Relaxed structures from a DFT study of the aqueous cleavage of the Sn-O bond of Sn(OH)3-OSn(OH)3 (a cluster model of SnO2) by F⁻; 6 further explicit waters

They can include metastable forms and fragments. Learned potentials proposed many of the starting structures.

The reactants' complex (1 F, 18 H, 13 O and 2 Sn atoms, charge -1, singlet), relaxed in B3LYP-D4 in a continuum of water:
34
pbc="F F F"
O 3.828 -2.021 1.047
Sn 1.928 -1.566 0.474
O 2.177 0.465 0.767
O 1.766 -3.493 -0.154
O -0.015 -1.208 -0.398
Sn -0.939 0.441 -1.343
O 0.745 0.548 -2.519
O -1.932 2.139 -1.867
O -2.464 0.077 0.212
F -1.108 2.413 2.113
O 0.91 -1.726 2.247
O -1.335 -0.203 2.55
O 2.59 -1.018 -1.611
O -1.999 -0.752 -2.595
O 0.066 1.711 0.053
O -3.259 2.639 0.573
H 4.261 -1.24 1.424
H 2.929 0.803 0.256
H 0.919 -3.64 -0.6
H 1.062 1.46 -2.618
H -0.668 -1.836 -0.048
H -2.965 0.922 0.377
H -2.564 1.958 -2.581
H 1.515 -1.731 3.004
H -1.137 0.766 2.536
H -2.042 -0.141 1.111
H 2.651 -1.793 -2.194
H 1.902 -0.388 -2.034
H -2.489 2.672 1.199
H -1.51 -1.567 -2.787
H 0.933 1.268 0.364
H -0.437 2.011 0.902
H -2.85 2.717 -0.318
H -0.471 -0.684 2.458

The products' complex (1 F, 18 H, 13 O and 2 Sn atoms, charge -1, singlet), relaxed in B3LYP-D4 in a continuum of water:
34
pbc="F F F"
O -1.627 -3.169 0.152
Sn 0.048 -2.036 -0.151
O 1.452 -3.224 0.732
O -1.267 -0.542 -1.124
O -0.042 -0.987 1.595
Sn 0.159 2.626 0.582
O -1.326 1.61 1.51
O -0.066 4.508 -0.063
O 1.879 1.611 0.398
F 0.726 3.338 2.409
O 0.313 -2.854 -2.024
O 1.256 -0.855 -3.518
O 1.646 -0.672 -0.842
O -0.402 1.91 -1.256
O 2.221 0.021 2.607
O -3.316 0.132 0.466
H -2.014 -2.968 1.018
H 1.733 -3.917 0.117
H -0.882 0.392 -1.214
H -2.108 -0.401 -0.607
H -0.589 -0.177 1.526
H 2.131 1.213 1.269
H -3.982 0.686 0.032
H -0.5 -3.299 -2.31
H 0.86 -1.689 -3.142
H 2.025 -1.142 -4.031
H 1.632 -0.542 -1.826
H 1.706 0.239 -0.404
H -1.377 1.852 2.449
H -1.105 2.448 -1.654
H 1.376 -0.405 2.283
H 2 0.397 3.472
H -2.683 0.764 0.894
H 0.125 5.134 0.655

An intermediate (1 F, 18 H, 13 O and 2 Sn atoms, charge -1, singlet), relaxed in B3LYP-D4 in a continuum of water:
34
pbc="F F F"
O -1.238 -2.656 0.055
Sn 0.476 -1.684 -0.543
O 1.637 -2.176 1.073
O -0.753 -0.646 -2.105
O -0.142 -0.01 0.638
Sn 0.223 2.074 0.454
O -0.249 1.837 -1.536
O 0.803 4.016 0.311
O 2.287 1.452 0.074
F 0.77 1.973 2.427
O 0.81 -3.266 -1.784
O 2.765 0 2.291
O 2.029 -0.593 -1.383
O -1.718 2.506 0.924
O -3.201 -1.277 -1.061
O -2.823 0.084 1.411
H -1.343 -2.606 1.018
H 2.267 -2.882 0.858
H -0.583 0.349 -1.973
H -1.718 -0.785 -1.931
H -1.057 -0.152 0.982
H 2.637 1.001 0.895
H -2.59 1.032 1.236
H 1.584 -3.088 -2.34
H 2.358 -0.815 1.892
H 2.014 0.502 2.663
H 1.854 -0.381 -2.313
H 2.252 0.673 -0.605
H 0.32 2.357 -2.123
H -1.768 3.071 1.712
H -3.912 -1.789 -1.475
H -2.595 -1.937 -0.615
H -3.168 -0.262 0.563
H 1.771 4.081 0.31

An intermediate (1 F, 18 H, 13 O and 2 Sn atoms, charge -1, singlet), relaxed in B3LYP-D4 in a continuum of water:
34
pbc="F F F"
O -0.219 0.395 3.491
Sn 0.519 -1.075 2.364
O 2.44 -1.117 1.874
O -0.719 -2.092 1.186
O 0.407 0.594 0.618
Sn 0.975 0.118 -1.626
O 1.944 1.935 -1.622
O -0.843 0.989 -2.115
O 2.648 -0.721 -0.806
F 1.453 -0.268 -3.553
O 0.554 -2.274 3.986
O -2.648 -1.006 -2.226
O -3.158 -0.963 0.537
O 0.047 -1.672 -1.326
O 2.091 2.568 0.964
O -1.984 1.518 0.305
H -0.423 1.192 2.976
H 2.545 -0.947 0.898
H -0.418 -1.97 0.236
H 1.431 2.605 -2.102
H 1.021 1.35 0.893
H -0.537 0.991 0.605
H -0.74 1.697 -2.77
H 0.893 -3.155 3.765
H -2.104 -0.184 -2.337
H -3.16 -1.109 -3.042
H -3.12 -1.072 -0.438
H -2.33 -1.396 0.857
H -2.51 0.694 0.464
H -0.829 -1.676 -1.755
H 2.929 2.262 1.345
H 2.193 2.47 -0.023
H -1.765 1.475 -0.658
H 3.419 -0.156 -0.965
